Relaxed structures from a DFT study of the etch step (*Ge)2(*SiH)SiF + HF(g) + H2O(g) → (*Ge)2SiF2 + *SiH2 + H2O(g) (HF breaking the Si-Si dimer bond, with H2O as the proton's relay; Ge in place of two of the site's Si neighbours) on Si(100)-(2×1), with one H on each dimer atom

They can include metastable forms and reference structures, such as a clean host or a free molecule. Learned potentials proposed many of the starting structures, and made any amorphous part.

A slab (FGe2H23Si54), relaxed in r2SCAN+rVV10 with the first 32 atoms held:
80
Lattice="10.8715 0 0 0 10.8715 0 0 0 22.5" pbc="T T F"
H 0.806 0.806 6.005
H 6.239 0.804 6
H 1.912 1.912 6.005
H 7.35 1.914 6
H 3.524 3.524 6.005
H 8.957 3.522 6
H 4.63 4.63 6.005
H 10.068 4.632 6
H 0.804 6.239 6
H 6.242 6.242 6.005
H 7.348 7.348 6.005
H 1.914 7.35 6
H 3.522 8.957 6
H 8.959 8.959 6.005
H 4.632 10.068 6
H 10.066 10.066 6.005
Si 0 0 6.928
Si 5.436 0 6.928
Si 2.718 2.718 6.928
Si 8.154 2.718 6.928
Si 0 5.436 6.928
Si 5.436 5.436 6.928
Si 2.718 8.154 6.928
Si 8.154 8.154 6.928
Si 4.077 1.359 8.287
Si 9.513 1.359 8.287
Si 1.359 4.077 8.287
Si 6.795 4.077 8.287
Si 4.077 6.795 8.287
Si 9.513 6.795 8.287
Si 1.359 9.513 8.287
Si 6.795 9.513 8.287
Si 8.13 0.024 9.644
Si 5.461 2.693 9.645
Si 10.849 2.742 9.644
Si 8.173 5.414 9.642
Si 2.697 5.457 9.645
Si 0.021 8.133 9.64
Si 5.411 8.175 9.644
Si 2.739 10.852 9.642
Si 1.361 1.363 10.922
Si 4.08 4.074 10.921
Si 6.791 6.792 10.922
Si 9.512 9.513 10.917
Si 6.796 1.357 11.089
Si 9.509 4.078 11.079
Si 1.356 6.797 11.076
Si 4.076 9.516 11.079
Si 10.87 0.002 12.232
Si 2.734 2.709 12.239
Si 5.445 5.419 12.239
Si 8.151 8.155 12.232
Si 8.162 2.716 12.488
Si 10.853 5.454 12.469
Si 2.699 8.172 12.469
Si 5.438 10.864 12.488
Si 9.589 1.275 13.729
Si 4.007 1.422 13.732
Si 6.732 4.147 13.732
Si 9.434 6.877 13.723
Si 6.879 9.437 13.729
Si 1.276 9.591 13.724
Ge 1.412 4.008 13.759
Ge 4.146 6.742 13.758
Si 10.366 8.66 14.947
Si 8.663 10.363 14.945
Si 2.217 0.492 14.954
Si 0.494 2.169 14.977
Si 4.96 3.194 14.955
Si 3.257 4.897 14.977
Si 7.662 5.937 14.953
Si 5.985 7.66 14.977
H 2.602 0.1 16.341
H 8.054 5.552 16.34
H 10.748 8.278 16.338
H 8.283 10.743 16.338
H 0.114 2.542 16.37
H 5.334 2.82 16.351
H 5.612 8.039 16.37
F 2.866 5.289 16.49

A slab (FGe2H23Si54), relaxed in r2SCAN+rVV10 with the first 32 atoms held:
80
Lattice="10.8715 0 0 0 10.8715 0 0 0 25" pbc="T T F"
H 0.806 0.806 6.005
H 6.239 0.804 6
H 1.912 1.912 6.005
H 7.35 1.914 6
H 3.524 3.524 6.005
H 8.957 3.522 6
H 4.63 4.63 6.005
H 10.068 4.632 6
H 0.804 6.239 6
H 6.242 6.242 6.005
H 7.348 7.348 6.005
H 1.914 7.35 6
H 3.522 8.957 6
H 8.959 8.959 6.005
H 4.632 10.068 6
H 10.066 10.066 6.005
Si 0 0 6.928
Si 5.436 0 6.928
Si 2.718 2.718 6.928
Si 8.154 2.718 6.928
Si 0 5.436 6.928
Si 5.436 5.436 6.928
Si 2.718 8.154 6.928
Si 8.154 8.154 6.928
Si 4.077 1.359 8.287
Si 9.513 1.359 8.287
Si 1.359 4.077 8.287
Si 6.795 4.077 8.287
Si 4.077 6.795 8.287
Si 9.513 6.795 8.287
Si 1.359 9.513 8.287
Si 6.795 9.513 8.287
Si 8.13 0.024 9.644
Si 5.461 2.693 9.645
Si 10.85 2.742 9.644
Si 8.173 5.414 9.642
Si 2.697 5.457 9.645
Si 0.021 8.132 9.64
Si 5.412 8.175 9.644
Si 2.74 10.852 9.642
Si 1.361 1.362 10.922
Si 4.08 4.073 10.921
Si 6.791 6.792 10.922
Si 9.512 9.513 10.917
Si 6.796 1.357 11.089
Si 9.509 4.077 11.079
Si 1.357 6.797 11.077
Si 4.076 9.516 11.08
Si 10.87 0.002 12.232
Si 2.734 2.708 12.239
Si 5.446 5.419 12.239
Si 8.151 8.155 12.232
Si 8.162 2.715 12.488
Si 10.853 5.454 12.469
Si 2.699 8.172 12.469
Si 5.438 10.863 12.488
Si 9.589 1.274 13.729
Si 4.007 1.421 13.732
Si 6.732 4.146 13.732
Si 9.434 6.877 13.723
Si 6.879 9.436 13.729
Si 1.276 9.591 13.723
Ge 1.412 4.007 13.759
Ge 4.146 6.741 13.759
Si 10.365 8.66 14.947
Si 8.663 10.363 14.946
Si 2.217 0.491 14.953
Si 0.494 2.167 14.977
Si 4.961 3.193 14.954
Si 3.258 4.895 14.976
Si 7.662 5.937 14.953
Si 5.986 7.659 14.977
H 2.602 0.098 16.34
H 8.056 5.552 16.34
H 10.747 8.278 16.338
H 8.282 10.743 16.338
H 0.114 2.538 16.371
H 5.334 2.819 16.35
H 5.614 8.039 16.371
F 2.868 5.285 16.491

A slab (F2Ge2H26OSi54), relaxed in r2SCAN+rVV10 with the first 32 atoms held:
85
Lattice="10.8715 0 0 0 10.8715 0 0 0 25" pbc="T T F"
H 0.806 0.806 6.005
H 6.239 0.804 6
H 1.912 1.912 6.005
H 7.35 1.914 6
H 3.524 3.524 6.005
H 8.957 3.522 6
H 4.63 4.63 6.005
H 10.068 4.632 6
H 0.804 6.239 6
H 6.242 6.242 6.005
H 7.348 7.348 6.005
H 1.914 7.35 6
H 3.522 8.957 6
H 8.959 8.959 6.005
H 4.632 10.068 6
H 10.066 10.066 6.005
Si 0 0 6.928
Si 5.436 0 6.928
Si 2.718 2.718 6.928
Si 8.154 2.718 6.928
Si 0 5.436 6.928
Si 5.436 5.436 6.928
Si 2.718 8.154 6.928
Si 8.154 8.154 6.928
Si 4.077 1.359 8.287
Si 9.513 1.359 8.287
Si 1.359 4.077 8.287
Si 6.795 4.077 8.287
Si 4.077 6.795 8.287
Si 9.513 6.795 8.287
Si 1.359 9.513 8.287
Si 6.795 9.513 8.287
Si 8.13 0.026 9.643
Si 5.462 2.694 9.646
Si 10.847 2.742 9.644
Si 8.17 5.414 9.643
Si 2.7 5.456 9.645
Si 0.023 8.133 9.639
Si 5.412 8.173 9.646
Si 2.741 10.848 9.641
Si 1.36 1.358 10.915
Si 4.085 4.077 10.925
Si 6.787 6.789 10.928
Si 9.512 9.514 10.912
Si 6.797 1.36 11.091
Si 9.503 4.076 11.079
Si 1.362 6.798 11.075
Si 4.078 9.514 11.081
Si 10.869 0.002 12.229
Si 2.737 2.701 12.225
Si 8.152 8.158 12.226
Si 5.447 5.416 12.259
Si 8.155 2.721 12.498
Si 10.85 5.458 12.456
Si 2.705 8.169 12.475
Si 5.439 10.864 12.486
Si 9.588 1.275 13.727
Si 4.01 1.427 13.726
Ge 1.407 4.001 13.731
Si 9.431 6.875 13.711
Si 6.879 9.435 13.723
Si 1.278 9.592 13.719
Si 6.731 4.149 13.764
Ge 4.155 6.748 13.784
Si 2.221 0.493 14.944
Si 10.365 8.656 14.934
Si 8.663 10.36 14.94
Si 0.498 2.169 14.966
Si 4.951 3.186 14.978
Si 3.242 4.884 14.958
Si 7.68 5.943 14.973
Si 6.005 7.666 14.996
H 2.603 0.102 16.334
H 8.138 5.571 16.339
H 10.747 8.272 16.327
H 8.286 10.736 16.335
H 0.124 2.55 16.36
H 5.299 2.766 16.363
H 5.635 8.092 16.374
F 2.722 5.272 16.46
F 5.602 5.379 17.26
H 4.999 5.919 17.78
H 3.131 6.388 17.92
O 3.849 6.737 18.467
H 3.654 6.455 19.365

A slab (F2Ge2H26OSi54), relaxed in r2SCAN+rVV10 with the first 32 atoms held:
85
Lattice="10.8715 0 0 0 10.8715 0 0 0 25" pbc="T T F"
H 0.806 0.806 6.005
H 6.239 0.804 6
H 1.912 1.912 6.005
H 7.35 1.914 6
H 3.524 3.524 6.005
H 8.957 3.522 6
H 4.63 4.63 6.005
H 10.068 4.632 6
H 0.804 6.239 6
H 6.242 6.242 6.005
H 7.348 7.348 6.005
H 1.914 7.35 6
H 3.522 8.957 6
H 8.959 8.959 6.005
H 4.632 10.068 6
H 10.066 10.066 6.005
Si 0 0 6.928
Si 5.436 0 6.928
Si 2.718 2.718 6.928
Si 8.154 2.718 6.928
Si 0 5.436 6.928
Si 5.436 5.436 6.928
Si 2.718 8.154 6.928
Si 8.154 8.154 6.928
Si 4.077 1.359 8.287
Si 9.513 1.359 8.287
Si 1.359 4.077 8.287
Si 6.795 4.077 8.287
Si 4.077 6.795 8.287
Si 9.513 6.795 8.287
Si 1.359 9.513 8.287
Si 6.795 9.513 8.287
Si 8.127 0.024 9.642
Si 5.46 2.692 9.646
Si 10.853 2.741 9.645
Si 8.175 5.414 9.642
Si 2.698 5.454 9.645
Si 0.021 8.131 9.64
Si 5.411 8.179 9.643
Si 2.74 10.853 9.643
Si 1.367 1.367 10.927
Si 4.076 4.068 10.925
Si 6.792 6.795 10.916
Si 9.509 9.514 10.912
Si 6.793 1.355 11.091
Si 9.512 4.077 11.079
Si 1.357 6.793 11.075
Si 4.078 9.52 11.081
Si 10.865 0.005 12.224
Si 5.445 5.423 12.227
Si 8.153 8.154 12.231
Si 2.744 2.699 12.259
Si 8.161 2.716 12.482
Si 10.86 5.448 12.472
Si 2.698 8.174 12.461
Si 5.432 10.869 12.5
Si 9.593 1.283 13.725
Si 6.726 4.147 13.715
Ge 4.138 6.736 13.748
Si 9.438 6.873 13.72
Si 6.877 9.437 13.727
Si 1.275 9.596 13.706
Si 4.012 1.418 13.771
Ge 1.416 4.002 13.773
Si 7.669 5.923 14.944
Si 10.377 8.653 14.939
Si 8.677 10.355 14.925
Si 2.207 0.476 14.964
Si 0.495 2.162 14.99
Si 4.973 3.204 14.968
Si 3.262 4.897 14.989
Si 5.991 7.642 14.953
H 2.537 0.022 16.341
H 8.049 5.543 16.336
H 10.756 8.283 16.334
H 8.309 10.736 16.33
H 0.1 2.531 16.379
H 5.41 2.884 16.354
H 5.62 8.005 16.36
F 2.874 5.327 16.489
O 5.387 0.027 16.694
H 6.339 0.149 16.792
H 5.243 9.95 16.791
H 4.375 1.045 17.527
F 3.77 1.649 17.933

A slab (F2Ge2H26OSi54), relaxed in r2SCAN+rVV10 with the first 32 atoms held:
85
Lattice="10.8715 0 0 0 10.8715 0 0 0 25" pbc="T T F"
H 0.806 0.806 6.005
H 6.239 0.804 6
H 1.912 1.912 6.005
H 7.35 1.914 6
H 3.524 3.524 6.005
H 8.957 3.522 6
H 4.63 4.63 6.005
H 10.068 4.632 6
H 0.804 6.239 6
H 6.242 6.242 6.005
H 7.348 7.348 6.005
H 1.914 7.35 6
H 3.522 8.957 6
H 8.959 8.959 6.005
H 4.632 10.068 6
H 10.066 10.066 6.005
Si 0 0 6.928
Si 5.436 0 6.928
Si 2.718 2.718 6.928
Si 8.154 2.718 6.928
Si 0 5.436 6.928
Si 5.436 5.436 6.928
Si 2.718 8.154 6.928
Si 8.154 8.154 6.928
Si 4.077 1.359 8.287
Si 9.513 1.359 8.287
Si 1.359 4.077 8.287
Si 6.795 4.077 8.287
Si 4.077 6.795 8.287
Si 9.513 6.795 8.287
Si 1.359 9.513 8.287
Si 6.795 9.513 8.287
Si 8.127 0.024 9.642
Si 5.458 2.693 9.645
Si 10.852 2.742 9.645
Si 8.176 5.414 9.642
Si 2.697 5.454 9.645
Si 0.022 8.129 9.639
Si 5.412 8.178 9.644
Si 2.74 10.854 9.643
Si 1.367 1.368 10.927
Si 4.078 4.071 10.925
Si 6.793 6.793 10.918
Si 9.509 9.511 10.909
Si 6.792 1.357 11.089
Si 9.512 4.077 11.081
Si 1.356 6.792 11.076
Si 4.077 9.52 11.08
Si 10.867 0.001 12.219
Si 5.448 5.42 12.231
Si 8.151 8.156 12.231
Si 2.737 2.71 12.259
Si 8.157 2.719 12.482
Si 10.858 5.449 12.477
Si 2.702 8.167 12.46
Si 5.433 10.87 12.497
Si 9.583 1.273 13.712
Si 6.724 4.144 13.727
Ge 4.145 6.733 13.747
Si 9.432 6.874 13.722
Si 6.874 9.435 13.728
Si 1.276 9.588 13.702
Si 4.013 1.431 13.761
Ge 1.421 4.013 13.788
Si 2.209 0.476 14.947
Si 7.658 5.934 14.946
Si 10.368 8.662 14.933
Si 8.664 10.362 14.933
Si 0.485 2.155 14.966
Si 4.97 3.205 14.987
Si 3.266 4.912 15.01
Si 5.98 7.655 14.97
H 2.573 0.015 16.32
H 0.05 2.518 16.35
H 8.051 5.549 16.335
H 10.755 8.293 16.328
H 8.297 10.748 16.331
H 5.415 2.832 16.357
H 5.608 8.034 16.364
F 2.879 5.422 16.484
F 2.835 2.652 17.191
H 2.259 2.155 17.774
H 0.374 1.448 18.284
H 1.422 0.348 18.448
O 1.251 1.276 18.644

A slab (F2Ge2H26OSi54), relaxed in r2SCAN+rVV10 with the first 32 atoms held:
85
Lattice="10.8715 0 0 0 10.8715 0 0 0 25" pbc="T T F"
H 0.806 0.806 6.005
H 6.239 0.804 6
H 1.912 1.912 6.005
H 7.35 1.914 6
H 3.524 3.524 6.005
H 8.957 3.522 6
H 4.63 4.63 6.005
H 10.068 4.632 6
H 0.804 6.239 6
H 6.242 6.242 6.005
H 7.348 7.348 6.005
H 1.914 7.35 6
H 3.522 8.957 6
H 8.959 8.959 6.005
H 4.632 10.068 6
H 10.066 10.066 6.005
Si 0 0 6.928
Si 5.436 0 6.928
Si 2.718 2.718 6.928
Si 8.154 2.718 6.928
Si 0 5.436 6.928
Si 5.436 5.436 6.928
Si 2.718 8.154 6.928
Si 8.154 8.154 6.928
Si 4.077 1.359 8.287
Si 9.513 1.359 8.287
Si 1.359 4.077 8.287
Si 6.795 4.077 8.287
Si 4.077 6.795 8.287
Si 9.513 6.795 8.287
Si 1.359 9.513 8.287
Si 6.795 9.513 8.287
Si 8.126 0.024 9.642
Si 5.46 2.692 9.646
Si 10.854 2.741 9.645
Si 8.175 5.414 9.642
Si 2.698 5.453 9.645
Si 0.021 8.131 9.64
Si 5.411 8.179 9.643
Si 2.74 10.854 9.644
Si 1.367 1.367 10.928
Si 4.076 4.067 10.926
Si 6.792 6.796 10.916
Si 9.508 9.514 10.912
Si 6.793 1.355 11.091
Si 9.513 4.077 11.079
Si 1.357 6.792 11.075
Si 4.078 9.52 11.081
Si 10.864 0.005 12.223
Si 5.444 5.424 12.227
Si 8.153 8.154 12.232
Si 2.745 2.699 12.261
Si 8.162 2.716 12.482
Si 10.86 5.447 12.473
Si 2.698 8.173 12.46
Si 5.432 10.869 12.501
Si 9.593 1.283 13.726
Si 6.726 4.148 13.713
Ge 4.137 6.736 13.75
Si 9.438 6.873 13.72
Si 6.877 9.437 13.728
Si 1.273 9.595 13.703
Si 4.012 1.417 13.774
Ge 1.416 4.002 13.775
Si 7.668 5.924 14.943
Si 10.377 8.654 14.938
Si 8.676 10.356 14.927
Si 2.206 0.473 14.963
Si 0.495 2.16 14.992
Si 4.976 3.205 14.968
Si 3.263 4.897 14.992
Si 5.99 7.643 14.955
H 2.53 0.007 16.337
H 8.048 5.543 16.335
H 10.756 8.284 16.333
H 8.309 10.735 16.332
H 0.101 2.528 16.381
H 5.423 2.89 16.351
H 5.62 8.005 16.362
F 2.878 5.327 16.493
O 5.357 0.053 16.719
H 6.306 0.179 16.836
H 5.212 9.977 16.832
H 4.317 1.097 17.49
F 3.702 1.714 17.861

A slab (F2Ge2H24Si54), relaxed in r2SCAN+rVV10 with the first 32 atoms held:
82
Lattice="10.8715 0 0 0 10.8715 0 0 0 25" pbc="T T F"
H 0.806 0.806 6.006
H 6.239 0.804 6
H 1.912 1.912 6.006
H 7.35 1.914 6
H 3.524 3.524 6.006
H 8.957 3.522 6
H 4.63 4.63 6.006
H 10.068 4.632 6
H 0.804 6.239 6
H 6.242 6.242 6.006
H 7.348 7.348 6.006
H 1.914 7.35 6
H 3.522 8.957 6
H 8.959 8.959 6.006
H 4.632 10.068 6
H 10.066 10.066 6.006
Si 0 0 6.928
Si 5.436 0 6.928
Si 2.718 2.718 6.928
Si 8.154 2.718 6.928
Si 0 5.436 6.928
Si 5.436 5.436 6.928
Si 2.718 8.154 6.928
Si 8.154 8.154 6.928
Si 4.077 1.359 8.287
Si 9.513 1.359 8.287
Si 1.359 4.077 8.287
Si 6.795 4.077 8.287
Si 4.077 6.795 8.287
Si 9.513 6.795 8.287
Si 1.359 9.513 8.287
Si 6.795 9.513 8.287
Si 8.13 0.024 9.643
Si 5.463 2.691 9.647
Si 10.869 2.735 9.645
Si 8.159 5.42 9.641
Si 2.694 5.46 9.647
Si 0.021 8.134 9.641
Si 5.419 8.157 9.645
Si 2.734 10.867 9.641
Si 4.079 4.075 10.919
Si 9.512 9.514 10.917
Si 1.387 1.382 10.961
Si 9.511 4.08 11.038
Si 6.772 6.767 10.961
Si 4.074 9.514 11.038
Si 6.798 1.356 11.091
Si 1.355 6.799 11.079
Si 0.002 0.007 12.234
Si 8.147 8.152 12.234
Si 2.775 2.74 12.295
Si 5.414 5.379 12.295
Si 10.825 5.451 12.443
Si 2.703 8.201 12.443
Si 8.188 2.732 12.454
Si 5.422 10.838 12.455
Si 9.586 1.283 13.717
Si 4.034 1.387 13.743
Si 6.767 4.12 13.742
Si 9.433 6.882 13.725
Si 6.871 9.44 13.717
Si 1.272 9.593 13.725
Ge 1.367 4.007 13.753
Ge 4.146 6.787 13.753
Si 10.351 8.675 14.945
Si 8.656 10.37 14.923
Si 2.219 0.485 14.959
Si 0.486 2.158 14.986
Si 7.669 5.935 14.958
Si 5.996 7.668 14.986
Si 5.58 2.574 15.058
Si 2.627 5.527 15.059
H 6.59 1.564 15.492
F 1.591 6.563 15.71
H 2.591 0.092 16.349
H 4.996 3.158 16.287
F 3.31 4.844 16.329
H 8.062 5.563 16.349
H 8.288 10.738 16.321
H 0.105 2.532 16.378
H 5.622 8.048 16.378
H 10.681 8.345 16.357

A slab (F2Ge2H24Si54), relaxed in r2SCAN+rVV10 with the first 32 atoms held:
82
Lattice="10.8715 0 0 0 10.8715 0 0 0 25" pbc="T T F"
H 0.806 0.806 6.005
H 6.239 0.804 6
H 1.912 1.912 6.005
H 7.35 1.914 6
H 3.524 3.524 6.005
H 8.957 3.522 6
H 4.63 4.63 6.005
H 10.068 4.632 6
H 0.804 6.239 6
H 6.242 6.242 6.005
H 7.348 7.348 6.005
H 1.914 7.35 6
H 3.522 8.957 6
H 8.959 8.959 6.005
H 4.632 10.068 6
H 10.066 10.066 6.005
Si 0 0 6.928
Si 5.436 0 6.928
Si 2.718 2.718 6.928
Si 8.154 2.718 6.928
Si 0 5.436 6.928
Si 5.436 5.436 6.928
Si 2.718 8.154 6.928
Si 8.154 8.154 6.928
Si 4.077 1.359 8.287
Si 9.513 1.359 8.287
Si 1.359 4.077 8.287
Si 6.795 4.077 8.287
Si 4.077 6.795 8.287
Si 9.513 6.795 8.287
Si 1.359 9.513 8.287
Si 6.795 9.513 8.287
Si 8.131 0.023 9.643
Si 5.463 2.691 9.646
Si 10.868 2.735 9.645
Si 8.158 5.421 9.64
Si 2.694 5.46 9.646
Si 0.021 8.133 9.641
Si 5.418 8.157 9.645
Si 2.733 10.867 9.641
Si 4.079 4.075 10.919
Si 9.512 9.514 10.917
Si 1.385 1.382 10.96
Si 9.511 4.081 11.038
Si 6.771 6.768 10.96
Si 4.073 9.513 11.039
Si 6.798 1.355 11.089
Si 1.355 6.799 11.08
Si 0.003 0.006 12.234
Si 8.147 8.151 12.233
Si 2.775 2.739 12.294
Si 5.415 5.378 12.295
Si 10.825 5.45 12.444
Si 2.703 8.2 12.446
Si 8.189 2.731 12.453
Si 5.422 10.837 12.453
Si 9.586 1.283 13.717
Si 4.034 1.385 13.739
Si 6.769 4.118 13.741
Si 9.433 6.883 13.724
Si 6.87 9.439 13.716
Si 1.271 9.592 13.726
Ge 1.368 4.005 13.754
Ge 4.148 6.784 13.757
Si 10.347 8.677 14.946
Si 8.652 10.372 14.921
Si 2.22 0.485 14.958
Si 0.486 2.157 14.986
Si 7.67 5.934 14.957
Si 5.998 7.668 14.987
Si 5.56 2.592 15.059
Si 2.613 5.537 15.061
H 6.556 1.596 15.556
F 1.563 6.587 15.665
H 4.935 3.216 16.249
H 2.594 0.093 16.349
H 8.065 5.561 16.347
H 8.282 10.742 16.319
H 0.106 2.531 16.379
F 3.258 4.886 16.365
H 5.625 8.05 16.379
H 10.672 8.35 16.36
